Relaxed crystal structures

Ta5NbC4 (C2/m), relaxed in r2SCAN:
{"group": "C2/m", "cell": {"a": 13.637, "b": 3.111, "c": 6.247, "beta": 103.75}, "sites": [["Ta", "2a", 0, 0, 0], ["Ta", "4i", 0.3328, 0, 0.1714], ["Ta", "4i", 0.3345, 0, 0.6571], ["Nb", "2c", 0, 0, 0.5], ["C", "4i", 0.1673, 0, 0.5853], ["C", "4i", 0.4967, 0, 0.245]]}

Ta5NbC4 (C2/m), relaxed in PBEsol:
{"group": "C2/m", "cell": {"a": 13.562, "b": 3.096, "c": 6.212, "beta": 103.78}, "sites": [["Ta", "2a", 0, 0, 0], ["Ta", "4i", 0.3329, 0, 0.1714], ["Ta", "4i", 0.3345, 0, 0.657], ["Nb", "2c", 0, 0, 0.5], ["C", "4i", 0.1673, 0, 0.5858], ["C", "4i", 0.4968, 0, 0.2453]]}
